Relaxed structures: Fm-3m NaF(100) on F-43m TiPtSn(110)

8 cells of NaF(100) on 3 of TiPtSn(110), with [011] along [001]; the film is strained by +1.9% and −3.9% in the plane and +0.5% along its normal. The learned potential PET-MAD placed the film on the substrate, for up to three pairs of terminations. DFT then relaxed up to 6 Å on each side of the interface, with the rest of the substrate held and the rest of the film rigid, and the same atoms of each slab alone.

The interface (64 F, 64 Na, 33 Pt, 33 Sn and 33 Ti atoms), relaxed in r2SCAN+rVV10:
227
Lattice="0 6.1785 0 -13.1065 0 0 0 0 56" pbc="T T F"
Sn -13.102 2.91 7.466
Sn -8.734 2.91 7.466
Sn -4.365 2.91 7.466
Pt -10.919 4.555 7.824
Pt -6.55 4.555 7.824
Pt -2.181 4.555 7.824
Ti -13.103 6.031 7.822
Ti -8.734 6.031 7.822
Ti -4.365 6.031 7.822
Ti -10.921 3.078 9.82
Ti -6.552 3.078 9.82
Ti -2.183 3.078 9.82
Sn -10.922 0.023 9.897
Sn -6.553 0.023 9.897
Sn -2.184 0.023 9.897
Pt -8.739 1.533 9.862
Pt -4.37 1.533 9.862
Pt -0.001 1.533 9.862
Sn -8.738 3.086 12.033
Sn -4.369 3.086 12.033
Sn 0 3.086 12.033
Pt -10.924 4.632 12.04
Pt -6.555 4.632 12.04
Pt -2.186 4.632 12.04
Ti -8.736 6.177 12.054
Ti -4.368 6.177 12.054
Ti 0.001 6.177 12.054
Sn -10.922 0 14.214
Sn -6.553 0 14.214
Sn -2.184 0 14.214
Pt -8.738 1.545 14.214
Pt -4.369 1.545 14.214
Pt 0 1.545 14.214
Ti -10.922 3.089 14.214
Ti -6.553 3.089 14.214
Ti -2.184 3.089 14.214
Ti -8.738 0 16.399
Ti -4.369 0 16.399
Ti 0 0 16.399
Sn -8.738 3.089 16.399
Sn -4.369 3.089 16.399
Sn 0 3.089 16.399
Pt -10.922 4.634 16.399
Pt -6.553 4.634 16.399
Pt -2.184 4.634 16.399
Sn -10.922 0 18.583
Sn -6.553 0 18.583
Sn -2.184 0 18.583
Pt -8.738 1.545 18.583
Pt -4.369 1.545 18.583
Pt 0 1.545 18.583
Ti -10.922 3.089 18.583
Ti -6.553 3.089 18.583
Ti -2.184 3.089 18.583
Ti -8.738 0 20.768
Ti -4.369 0 20.768
Ti 0 0 20.768
Sn -8.738 3.089 20.768
Sn -4.369 3.089 20.768
Sn 0 3.089 20.768
Pt -10.922 4.634 20.768
Pt -6.553 4.634 20.768
Pt -2.184 4.634 20.768
Sn -10.922 0 22.952
Sn -6.553 0 22.952
Sn -2.184 0 22.952
Pt -8.738 1.545 22.952
Pt -4.369 1.545 22.952
Pt 0 1.545 22.952
Ti -10.922 3.089 22.952
Ti -6.553 3.089 22.952
Ti -2.184 3.089 22.952
Sn -8.728 3.088 25.137
Sn -4.379 3.088 25.137
Sn 0 3.091 25.12
Pt -10.916 4.625 25.116
Pt -6.553 4.642 25.14
Pt -2.19 4.625 25.116
Ti -8.734 6.17 25.135
Ti -4.373 6.17 25.135
Ti 0 6.159 25.114
Sn -10.918 0.038 27.255
Sn -6.553 0.048 27.304
Sn -2.188 0.038 27.255
Pt -8.738 1.525 27.307
Pt -4.368 1.525 27.307
Pt 0 1.503 27.256
Ti -10.929 3.068 27.308
Ti -6.553 3.092 27.348
Ti -2.177 3.068 27.308
Pt -10.95 4.594 29.291
Pt -2.156 4.594 29.291
Pt -6.553 4.704 29.402
Sn 0 2.937 29.531
Sn -8.713 3.045 29.536
Sn -4.393 3.045 29.535
Ti -8.804 6.093 29.542
Ti -4.302 6.093 29.542
Ti 0.001 6.054 29.506
F -9.378 0.053 31.472
F -3.725 0.054 31.471
F 0.001 6.109 31.56
Na -11.351 1.664 31.914
Na -1.748 1.662 31.918
Na -11.469 4.476 32.301
Na -1.631 4.474 32.301
Na -8.083 1.609 32.489
Na -5.017 1.61 32.49
Na -8.092 4.567 32.454
Na -5.008 4.567 32.454
F -6.55 0.001 32.686
F -13.102 2.987 32.653
F -9.816 3.066 32.693
F -3.284 3.065 32.693
F -6.55 3.09 32.789
F -11.479 4.681 34.709
F -1.621 4.68 34.709
Na -13.103 0.014 34.849
F -11.455 1.475 34.831
F -1.645 1.474 34.83
Na -13.103 3.039 34.798
Na -9.852 3.062 34.849
Na -3.248 3.062 34.849
F -8.219 1.504 34.879
F -4.881 1.503 34.879
Na -6.55 3.074 34.925
F -8.233 4.639 34.873
F -4.867 4.638 34.873
Na -9.825 6.167 34.934
Na -6.55 6.154 34.868
Na -3.275 6.167 34.934
Na -11.471 1.518 37.15
Na -1.63 1.518 37.15
F -13.104 3.068 37.117
Na -11.472 4.606 37.127
Na -1.628 4.606 37.127
F -13.104 6.146 37.141
Na -8.193 1.517 37.156
Na -4.908 1.517 37.156
F -9.845 3.067 37.15
F -6.55 3.062 37.179
F -3.255 3.067 37.15
Na -8.192 4.606 37.156
Na -4.909 4.606 37.156
F -9.843 6.147 37.178
F -3.258 6.147 37.178
F -6.55 6.15 37.168
F -11.465 1.516 39.45
F -8.188 1.516 39.45
F -4.912 1.516 39.45
F -1.635 1.516 39.45
Na -13.103 3.06 39.45
Na -9.827 3.06 39.45
Na -6.55 3.06 39.45
Na -3.273 3.06 39.45
F -11.465 4.605 39.45
F -8.188 4.605 39.45
F -4.912 4.605 39.45
F -1.635 4.605 39.45
Na -13.103 6.15 39.45
Na -9.827 6.15 39.45
Na -6.55 6.15 39.45
Na -3.273 6.15 39.45
Na -11.465 1.516 41.735
Na -8.188 1.516 41.735
Na -4.912 1.516 41.735
Na -1.635 1.516 41.735
F -13.103 3.06 41.735
F -9.827 3.06 41.735
F -6.55 3.06 41.735
F -3.273 3.06 41.735
Na -11.465 4.605 41.735
Na -8.188 4.605 41.735
Na -4.912 4.605 41.735
Na -1.635 4.605 41.735
F -13.103 6.15 41.735
F -9.827 6.15 41.735
F -6.55 6.15 41.735
F -3.273 6.15 41.735
F -11.465 1.516 44.02
F -8.188 1.516 44.02
F -4.912 1.516 44.02
F -1.635 1.516 44.02
Na -13.103 3.06 44.02
Na -9.827 3.06 44.02
Na -6.55 3.06 44.02
Na -3.273 3.06 44.02
F -11.465 4.605 44.02
F -8.188 4.605 44.02
F -4.912 4.605 44.02
F -1.635 4.605 44.02
Na -13.103 6.15 44.02
Na -9.827 6.15 44.02
Na -6.55 6.15 44.02
Na -3.273 6.15 44.02
Na -11.46 1.519 46.321
Na -8.183 1.519 46.321
Na -4.906 1.519 46.321
Na -1.63 1.519 46.321
F -13.096 3.064 46.314
F -9.82 3.064 46.314
F -6.543 3.064 46.314
F -3.267 3.064 46.314
Na -11.46 4.609 46.321
Na -8.183 4.609 46.321
Na -4.906 4.609 46.321
Na -1.63 4.609 46.321
F -13.096 6.154 46.314
F -9.82 6.154 46.314
F -6.543 6.154 46.314
F -3.267 6.154 46.314
F -11.463 1.514 48.638
F -8.186 1.514 48.638
F -4.909 1.514 48.638
F -1.633 1.514 48.638
Na -13.102 3.058 48.6
Na -9.826 3.058 48.6
Na -6.549 3.058 48.6
Na -3.273 3.058 48.6
F -11.463 4.603 48.638
F -8.186 4.603 48.638
F -4.909 4.603 48.638
F -1.633 4.603 48.638
Na -13.102 6.147 48.6
Na -9.826 6.147 48.6
Na -6.549 6.147 48.6
Na -3.273 6.147 48.6

The strained slab of Fm-3m NaF(100) alone (64 F and 64 Na atoms), relaxed in r2SCAN+rVV10:
128
Lattice="0 6.1785 0 -13.1065 0 0 0 0 30.24" pbc="T T F"
Na -11.47 1.494 7.101
Na -8.193 1.495 7.103
Na -4.918 1.495 7.104
Na -1.64 1.494 7.101
F -9.832 3.039 7.085
F -6.555 3.04 7.086
F -3.278 3.039 7.085
F -0.002 3.039 7.086
Na -11.47 4.585 7.103
Na -8.194 4.584 7.1
Na -4.916 4.584 7.1
Na -1.641 4.584 7.103
F -9.832 6.129 7.086
F -6.555 6.129 7.084
F -3.279 6.129 7.085
F -0.002 6.128 7.085
F -11.471 1.496 9.392
F -8.194 1.496 9.393
F -4.918 1.496 9.393
F -1.641 1.496 9.392
Na -9.833 3.04 9.387
Na -6.556 3.04 9.391
Na -3.28 3.04 9.387
Na -0.003 3.04 9.388
F -11.471 4.585 9.392
F -8.194 4.585 9.392
F -4.917 4.585 9.392
F -1.641 4.585 9.392
Na -9.833 6.129 9.389
Na -6.557 6.128 9.387
Na -3.28 6.129 9.389
Na -0.003 6.13 9.388
Na -11.472 1.497 11.688
Na -8.195 1.496 11.689
Na -4.918 1.496 11.689
Na -1.642 1.497 11.688
F -9.833 3.041 11.688
F -6.556 3.041 11.689
F -3.279 3.041 11.688
F -0.003 3.041 11.688
Na -11.472 4.585 11.688
Na -8.195 4.585 11.688
Na -4.918 4.585 11.688
Na -1.641 4.585 11.688
F -9.833 6.13 11.688
F -6.556 6.13 11.688
F -3.279 6.13 11.688
F -0.003 6.131 11.688
F -11.471 1.497 13.984
F -8.194 1.497 13.984
F -4.918 1.497 13.984
F -1.641 1.497 13.984
Na -9.832 3.042 13.984
Na -6.556 3.042 13.984
Na -3.279 3.042 13.984
Na -0.003 3.042 13.984
F -11.471 4.587 13.984
F -8.194 4.587 13.984
F -4.918 4.587 13.984
F -1.641 4.587 13.984
Na -9.832 6.131 13.984
Na -6.556 6.131 13.984
Na -3.279 6.131 13.984
Na -0.003 6.131 13.984
Na -11.471 1.497 16.269
Na -8.194 1.497 16.269
Na -4.918 1.497 16.269
Na -1.641 1.497 16.269
F -9.832 3.042 16.269
F -6.556 3.042 16.269
F -3.279 3.042 16.269
F -0.003 3.042 16.269
Na -11.471 4.587 16.269
Na -8.194 4.587 16.269
Na -4.918 4.587 16.269
Na -1.641 4.587 16.269
F -9.832 6.131 16.269
F -6.556 6.131 16.269
F -3.279 6.131 16.269
F -0.003 6.131 16.269
F -11.471 1.497 18.554
F -8.194 1.497 18.554
F -4.918 1.497 18.554
F -1.641 1.497 18.554
Na -9.832 3.042 18.554
Na -6.556 3.042 18.554
Na -3.279 3.042 18.554
Na -0.003 3.042 18.554
F -11.471 4.587 18.554
F -8.194 4.587 18.554
F -4.918 4.587 18.554
F -1.641 4.587 18.554
Na -9.832 6.131 18.554
Na -6.556 6.131 18.554
Na -3.279 6.131 18.554
Na -0.003 6.131 18.554
F -13.102 3.046 20.848
F -9.826 3.046 20.848
F -6.549 3.046 20.848
F -3.272 3.046 20.848
F -13.102 6.136 20.848
F -9.826 6.136 20.848
F -6.549 6.136 20.848
F -3.272 6.136 20.848
Na -11.465 1.501 20.854
Na -8.189 1.501 20.854
Na -4.912 1.501 20.854
Na -1.635 1.501 20.854
Na -11.465 4.59 20.854
Na -8.189 4.59 20.854
Na -4.912 4.59 20.854
Na -1.635 4.59 20.854
Na -9.832 3.04 23.134
Na -6.555 3.04 23.134
Na -3.278 3.04 23.134
Na -0.002 3.04 23.134
Na -9.832 6.129 23.134
Na -6.555 6.129 23.134
Na -3.278 6.129 23.134
Na -0.002 6.129 23.134
F -11.468 1.496 23.172
F -8.192 1.496 23.172
F -4.915 1.496 23.172
F -1.639 1.496 23.172
F -11.468 4.585 23.172
F -8.192 4.585 23.172
F -4.915 4.585 23.172
F -1.639 4.585 23.172
